Relaxed structures from a DFT study of NbH2Cp adsorbed on Si-terminated NbSi2(10-12)

They can include metastable forms and reference structures, such as a clean host or a free molecule. Learned potentials proposed many of the starting structures, and made any amorphous part.

A slab (C5H7Nb28Si60), relaxed in rev-vdW-DF2 with the first 45 atoms held:
100
Lattice="14.3393 0 0 -4.658 10.7008 0 0 0 25" pbc="T T F"
Si 10.837 1.617 6
Si 6.56 2.243 6.037
Si -0.275 5.184 6
Si 9.787 5.81 6.037
Si 2.952 8.751 6
Si -1.325 9.377 6.037
Si 13.782 0.504 6.487
Si 2.67 4.071 6.487
Si 5.897 7.638 6.487
Nb 8.364 0.541 6.881
Si 4.105 1.081 6.863
Nb 11.592 4.108 6.881
Si 7.332 4.648 6.863
Nb 0.479 7.674 6.881
Si 10.559 8.215 6.863
Nb 0.284 2.986 7.313
Nb 3.511 6.553 7.313
Nb 6.738 10.12 7.313
Nb 1.702 0.082 7.744
Nb 4.929 3.648 7.744
Nb 8.156 7.215 7.744
Si 9.119 3.031 7.763
Si -1.993 6.598 7.763
Si 1.234 10.165 7.763
Si 12.238 1.901 8.138
Si 1.126 5.468 8.138
Si 4.353 9.035 8.138
Si 6.803 2.023 8.588
Si 2.526 2.649 8.626
Si 10.03 5.59 8.588
Si 5.753 6.216 8.626
Si -1.082 9.157 8.588
Si 8.981 9.783 8.626
Si 9.748 0.911 9.076
Si -1.364 4.478 9.076
Si 1.863 8.045 9.076
Nb 4.331 0.947 9.47
Si 0.071 1.487 9.451
Nb 7.558 4.514 9.47
Si 3.298 5.054 9.451
Nb 10.785 8.081 9.47
Si 6.525 8.621 9.451
Nb 10.589 3.393 9.901
Nb -0.523 6.96 9.901
Nb 2.704 10.526 9.901
Nb 12.004 0.491 10.327
Si 5.081 3.433 10.319
Nb 0.895 4.055 10.31
Si 8.289 6.983 10.299
Nb 4.107 7.627 10.303
Si -2.78 10.575 10.343
Si 8.215 2.306 10.695
Si 11.459 5.856 10.705
Si 0.355 9.415 10.706
Si 9.263 9.571 11.063
Si 12.851 3.034 11.19
Si 1.718 6.622 11.176
Si 4.953 10.175 11.155
Si 2.734 2.447 11.251
Si 5.939 6.01 11.264
Si 5.726 1.332 11.694
Si 8.931 4.879 11.705
Si -2.205 8.46 11.66
Nb 0.305 1.298 12.095
Nb 3.526 4.953 12.058
Nb 6.815 8.525 12.077
Si 10.372 1.962 12.164
Si -0.662 5.496 12.237
Si 2.571 9.014 12.187
Nb 3.427 0.21 12.42
Nb 6.584 3.771 12.393
Nb 9.775 7.294 12.373
Nb 7.985 0.905 12.849
Nb 11.198 4.449 12.847
Si 1.134 3.817 12.937
Si 4.426 7.423 12.938
Nb 0.042 8.082 12.891
Si 12.099 0.384 13.001
Si 4.234 2.638 13.208
Si 7.413 6.151 13.224
Si 9.147 9.539 13.418
H 1.753 0.423 13.459
Si 12.884 2.697 13.621
Si 8.924 3.331 13.645
Si 1.701 6.253 13.586
Si -2.311 6.821 13.65
Si 5.068 9.895 13.576
Si 1.162 10.454 13.615
H -1.038 9.723 13.96
Nb -2.852 9.289 14.294
H 1.109 0.997 16.083
C -3.266 10.657 16.22
H 3.627 0.056 16.296
C 10.175 9.549 16.305
H 9.09 9.608 16.332
C -1.939 10.16 16.333
C -3.385 8.364 16.446
H 10.567 7.353 16.538
C -2.008 8.743 16.464
H -1.163 8.07 16.575

A slab (C5H7Nb28Si60), relaxed in rev-vdW-DF2 with the first 45 atoms held:
100
Lattice="14.3393 0 0 -4.658 10.7008 0 0 0 25" pbc="T T F"
Si 10.837 1.617 6
Si 6.56 2.243 6.037
Si -0.275 5.184 6
Si 9.787 5.81 6.037
Si 2.952 8.751 6
Si -1.325 9.377 6.037
Si 13.782 0.504 6.487
Si 2.67 4.071 6.487
Si 5.897 7.638 6.487
Nb 8.364 0.541 6.881
Si 4.105 1.081 6.863
Nb 11.592 4.108 6.881
Si 7.332 4.648 6.863
Nb 0.479 7.674 6.881
Si 10.559 8.215 6.863
Nb 0.284 2.986 7.313
Nb 3.511 6.553 7.313
Nb 6.738 10.12 7.313
Nb 1.702 0.082 7.744
Nb 4.929 3.648 7.744
Nb 8.156 7.215 7.744
Si 9.119 3.031 7.763
Si -1.993 6.598 7.763
Si 1.234 10.165 7.763
Si 12.238 1.901 8.138
Si 1.126 5.468 8.138
Si 4.353 9.035 8.138
Si 6.803 2.023 8.588
Si 2.526 2.649 8.626
Si 10.03 5.59 8.588
Si 5.753 6.216 8.626
Si -1.082 9.157 8.588
Si 8.981 9.783 8.626
Si 9.748 0.911 9.076
Si -1.364 4.478 9.076
Si 1.863 8.045 9.076
Nb 4.331 0.947 9.47
Si 0.071 1.487 9.451
Nb 7.558 4.514 9.47
Si 3.298 5.054 9.451
Nb 10.785 8.081 9.47
Si 6.525 8.621 9.451
Nb 10.589 3.393 9.901
Nb -0.523 6.96 9.901
Nb 2.704 10.526 9.901
Nb 12.004 0.492 10.326
Si 5.081 3.433 10.319
Nb 0.895 4.054 10.31
Si 8.289 6.983 10.3
Nb 4.107 7.627 10.303
Si -2.779 10.575 10.344
Si 8.215 2.306 10.695
Si 11.459 5.856 10.706
Si 0.355 9.415 10.705
Si 9.262 9.571 11.061
Si 12.851 3.034 11.19
Si 1.718 6.622 11.175
Si 4.953 10.175 11.155
Si 2.734 2.446 11.252
Si 5.939 6.01 11.263
Si 5.726 1.331 11.694
Si 8.931 4.88 11.705
Si -2.206 8.459 11.661
Nb 0.305 1.298 12.094
Nb 3.526 4.952 12.058
Nb 6.815 8.525 12.078
Si 10.372 1.963 12.164
Si -0.662 5.497 12.237
Si 2.571 9.014 12.186
Nb 3.427 0.208 12.423
Nb 6.584 3.771 12.392
Nb 9.774 7.295 12.374
Nb 7.985 0.905 12.848
Nb 11.198 4.449 12.848
Si 1.134 3.817 12.937
Si 4.426 7.423 12.938
Nb 0.043 8.082 12.889
Si 12.098 0.385 13
Si 4.235 2.638 13.208
Si 7.412 6.151 13.224
Si 9.151 9.546 13.414
H 1.754 0.418 13.466
Si 12.885 2.697 13.622
Si 8.923 3.331 13.645
Si 1.701 6.253 13.586
Si -2.31 6.82 13.649
Si 5.067 9.894 13.576
Si 1.162 10.455 13.614
H -1.04 9.715 13.968
Nb -2.854 9.283 14.298
H 1.79 1.055 16.111
H 9.216 10.267 16.244
C -2.917 10.676 16.236
C -4.105 9.887 16.259
C 10.623 8.518 16.409
C -1.804 9.803 16.388
H -0.759 10.103 16.406
H 9.951 7.665 16.452
C -2.296 8.472 16.499
H -1.694 7.579 16.644

A slab (C5H7Nb28Si60), relaxed in rev-vdW-DF2 with the first 45 atoms held:
100
Lattice="14.3393 0 0 -4.658 10.7008 0 0 0 25" pbc="T T F"
Si 10.837 1.617 6
Si 6.56 2.243 6.037
Si -0.275 5.184 6
Si 9.787 5.81 6.037
Si 2.952 8.751 6
Si -1.325 9.377 6.037
Si 13.782 0.504 6.487
Si 2.67 4.071 6.487
Si 5.897 7.638 6.487
Nb 8.364 0.541 6.881
Si 4.105 1.081 6.863
Nb 11.592 4.108 6.881
Si 7.332 4.648 6.863
Nb 0.479 7.674 6.881
Si 10.559 8.215 6.863
Nb 0.284 2.986 7.313
Nb 3.511 6.553 7.313
Nb 6.738 10.12 7.313
Nb 1.702 0.082 7.744
Nb 4.929 3.648 7.744
Nb 8.156 7.215 7.744
Si 9.119 3.031 7.763
Si -1.993 6.598 7.763
Si 1.234 10.165 7.763
Si 12.238 1.901 8.138
Si 1.126 5.468 8.138
Si 4.353 9.035 8.138
Si 6.803 2.023 8.588
Si 2.526 2.649 8.626
Si 10.03 5.59 8.588
Si 5.753 6.216 8.626
Si -1.082 9.157 8.588
Si 8.981 9.783 8.626
Si 9.748 0.911 9.076
Si -1.364 4.478 9.076
Si 1.863 8.045 9.076
Nb 4.331 0.947 9.47
Si 0.071 1.487 9.451
Nb 7.558 4.514 9.47
Si 3.298 5.054 9.451
Nb 10.785 8.081 9.47
Si 6.525 8.621 9.451
Nb 10.589 3.393 9.901
Nb -0.523 6.96 9.901
Nb 2.704 10.526 9.901
Nb 12.012 0.476 10.316
Si 5.063 3.412 10.315
Nb 0.885 4.058 10.316
Si 8.317 7 10.318
Si -2.8 10.548 10.315
Nb 4.127 7.663 10.431
Si 8.196 2.288 10.738
Si 11.451 5.885 10.709
Si 0.299 9.443 10.705
Si 12.843 3.04 11.13
Si 6.027 5.976 11.121
Si 2.722 2.416 11.242
Si 1.738 6.651 11.212
Si 9.195 9.553 11.235
Si 4.99 10.247 11.176
Si 5.703 1.323 11.73
Si 8.95 4.877 11.682
Si -2.2 8.463 11.72
Nb 0.317 1.355 12.015
Si 10.415 1.87 12.039
Nb 6.803 8.512 12.025
Nb 3.51 4.917 12.057
Si 2.416 9.053 12.117
Si -0.673 5.482 12.207
Nb 3.35 0.197 12.407
Nb 6.535 3.791 12.415
Nb 9.796 7.325 12.413
Nb 8.016 0.863 12.917
Si 1.092 3.826 12.943
Nb 11.185 4.426 12.873
Nb 0.046 8.024 12.875
Si 12.225 0.287 13.019
Si 4.888 6.856 13.142
Si 4.172 2.617 13.216
Si 7.39 6.22 13.249
Si -3.734 9.771 13.217
Si 4.546 9.195 13.306
Si 13.027 2.651 13.513
Si 8.682 3.329 13.649
Si 1.644 6.164 13.601
Si -2.224 6.862 13.61
Si 1.013 10.442 13.639
H 9.33 0.759 14.353
Nb 10.738 2.099 14.678
H 10.998 3.94 14.773
H 7.39 10.336 16.129
C 11.561 0.574 16.383
H 13.279 2.013 16.512
C 10.171 0.76 16.626
C 12.209 1.832 16.57
H 4.75 10.689 16.568
C 9.947 2.128 16.948
C 11.212 2.79 16.921
H 11.388 3.839 17.145
H 8.99 2.581 17.193

A slab (C5H7Nb28Si60), relaxed in rev-vdW-DF2 with the first 45 atoms held:
100
Lattice="14.3393 0 0 -4.658 10.7008 0 0 0 25" pbc="T T F"
Si 10.837 1.617 6
Si 6.56 2.243 6.037
Si -0.275 5.184 6
Si 9.787 5.81 6.037
Si 2.952 8.751 6
Si -1.325 9.377 6.037
Si 13.782 0.504 6.487
Si 2.67 4.071 6.487
Si 5.897 7.638 6.487
Nb 8.364 0.541 6.881
Si 4.105 1.081 6.863
Nb 11.592 4.108 6.881
Si 7.332 4.648 6.863
Nb 0.479 7.674 6.881
Si 10.559 8.215 6.863
Nb 0.284 2.986 7.313
Nb 3.511 6.553 7.313
Nb 6.738 10.12 7.313
Nb 1.702 0.082 7.744
Nb 4.929 3.648 7.744
Nb 8.156 7.215 7.744
Si 9.119 3.031 7.763
Si -1.993 6.598 7.763
Si 1.234 10.165 7.763
Si 12.238 1.901 8.138
Si 1.126 5.468 8.138
Si 4.353 9.035 8.138
Si 6.803 2.023 8.588
Si 2.526 2.649 8.626
Si 10.03 5.59 8.588
Si 5.753 6.216 8.626
Si -1.082 9.157 8.588
Si 8.981 9.783 8.626
Si 9.748 0.911 9.076
Si -1.364 4.478 9.076
Si 1.863 8.045 9.076
Nb 4.331 0.947 9.47
Si 0.071 1.487 9.451
Nb 7.558 4.514 9.47
Si 3.298 5.054 9.451
Nb 10.785 8.081 9.47
Si 6.525 8.621 9.451
Nb 10.589 3.393 9.901
Nb -0.523 6.96 9.901
Nb 2.704 10.526 9.901
Nb 12.004 0.491 10.327
Si 5.081 3.433 10.319
Nb 0.895 4.055 10.31
Si 8.289 6.983 10.299
Nb 4.107 7.627 10.303
Si -2.78 10.575 10.343
Si 8.215 2.306 10.695
Si 11.459 5.856 10.705
Si 0.355 9.415 10.706
Si 9.263 9.571 11.063
Si 12.851 3.034 11.19
Si 1.718 6.622 11.176
Si 4.953 10.175 11.155
Si 2.734 2.447 11.251
Si 5.939 6.01 11.264
Si 5.726 1.332 11.694
Si 8.931 4.88 11.705
Si -2.205 8.46 11.66
Nb 0.305 1.298 12.095
Nb 3.526 4.953 12.058
Nb 6.815 8.525 12.078
Si 10.372 1.963 12.164
Si -0.662 5.497 12.238
Si 2.571 9.014 12.187
Nb 3.428 0.209 12.42
Nb 6.584 3.771 12.393
Nb 9.775 7.294 12.373
Nb 7.985 0.905 12.849
Nb 11.198 4.449 12.847
Si 1.134 3.817 12.937
Si 4.426 7.424 12.938
Nb 0.042 8.082 12.891
Si 12.098 0.384 13.001
Si 4.234 2.638 13.208
Si 7.413 6.151 13.224
Si 9.147 9.539 13.418
H 1.753 0.424 13.459
Si 12.884 2.697 13.621
Si 8.924 3.331 13.645
Si 1.702 6.253 13.586
Si 5.068 9.895 13.576
Si 1.162 10.454 13.615
Si -2.311 6.821 13.65
H -1.038 9.723 13.96
Nb -2.852 9.29 14.294
H 1.159 1.013 16.08
C -3.24 10.667 16.218
H 3.653 0.015 16.302
C -4.164 9.58 16.3
H 9.092 9.664 16.325
C -1.926 10.14 16.336
C -3.412 8.377 16.443
H 10.517 7.375 16.532
C -2.027 8.725 16.467
H -1.197 8.033 16.582

A slab (C5H7Nb28Si60), relaxed in rev-vdW-DF2 with the first 45 atoms held:
100
Lattice="14.3393 0 0 -4.658 10.7008 0 0 0 25" pbc="T T F"
Si 10.837 1.617 6
Si 6.56 2.243 6.037
Si -0.275 5.184 6
Si 9.787 5.81 6.037
Si 2.952 8.751 6
Si -1.325 9.377 6.037
Si 13.782 0.504 6.487
Si 2.67 4.071 6.487
Si 5.897 7.638 6.487
Nb 8.364 0.541 6.881
Si 4.105 1.081 6.863
Nb 11.592 4.108 6.881
Si 7.332 4.648 6.863
Nb 0.479 7.674 6.881
Si 10.559 8.215 6.863
Nb 0.284 2.986 7.313
Nb 3.511 6.553 7.313
Nb 6.738 10.12 7.313
Nb 1.702 0.082 7.744
Nb 4.929 3.648 7.744
Nb 8.156 7.215 7.744
Si 9.119 3.031 7.763
Si -1.993 6.598 7.763
Si 1.234 10.165 7.763
Si 12.238 1.901 8.138
Si 1.126 5.468 8.138
Si 4.353 9.035 8.138
Si 6.803 2.023 8.588
Si 2.526 2.649 8.626
Si 10.03 5.59 8.588
Si 5.753 6.216 8.626
Si -1.082 9.157 8.588
Si 8.981 9.783 8.626
Si 9.748 0.911 9.076
Si -1.364 4.478 9.076
Si 1.863 8.045 9.076
Nb 4.331 0.947 9.47
Si 0.071 1.487 9.451
Nb 7.558 4.514 9.47
Si 3.298 5.054 9.451
Nb 10.785 8.081 9.47
Si 6.525 8.621 9.451
Nb 10.589 3.393 9.901
Nb -0.523 6.96 9.901
Nb 2.704 10.526 9.901
Nb 12.011 0.485 10.345
Si 5.092 3.429 10.327
Nb 0.894 4.056 10.304
Si 8.293 6.984 10.327
Nb 4.113 7.621 10.296
Si -2.778 10.569 10.322
Si 8.224 2.305 10.719
Si 11.448 5.857 10.707
Si 0.332 9.438 10.713
Si 2.749 2.433 11.244
Si 12.827 3.062 11.175
Si 1.722 6.63 11.172
Si 9.17 9.547 11.232
Si 4.946 10.228 11.187
Si 5.965 6.011 11.275
Si 5.708 1.338 11.716
Si 8.923 4.898 11.737
Si -2.181 8.436 11.755
Nb 0.332 1.421 11.997
Nb 3.537 4.946 12.039
Nb 6.731 8.498 12.032
Si 10.475 1.865 12.243
Si -0.629 5.446 12.184
Si 2.561 9.037 12.177
Nb 3.359 0.202 12.424
Nb 6.584 3.78 12.43
Nb 9.832 7.307 12.405
Nb 7.968 0.879 12.87
Si 1.159 3.794 12.943
Nb 11.205 4.427 12.865
Si 4.333 7.35 12.918
Nb 0.083 8.016 12.867
Si 12.416 0.214 13.012
Si 4.189 2.635 13.222
Si -3.747 9.866 13.207
Si 7.406 6.244 13.312
Si 12.893 2.643 13.579
Si 8.939 3.268 13.612
Si 1.694 6.157 13.567
Si -2.129 6.767 13.6
Si 4.862 9.645 13.566
Si 1.037 10.424 13.592
H 9.656 7.36 14.335
Nb 8.257 8.607 14.455
H 9.871 9.721 14.641
H 5.509 8.198 15.938
H 11.17 0.006 16.091
C 6.539 8.465 16.162
C 7.064 9.786 16.271
H 7.502 6.465 16.52
C 7.591 7.547 16.475
C 8.427 9.693 16.648
C 8.759 8.31 16.768
H 9.101 10.53 16.811
H 9.733 7.908 17.038
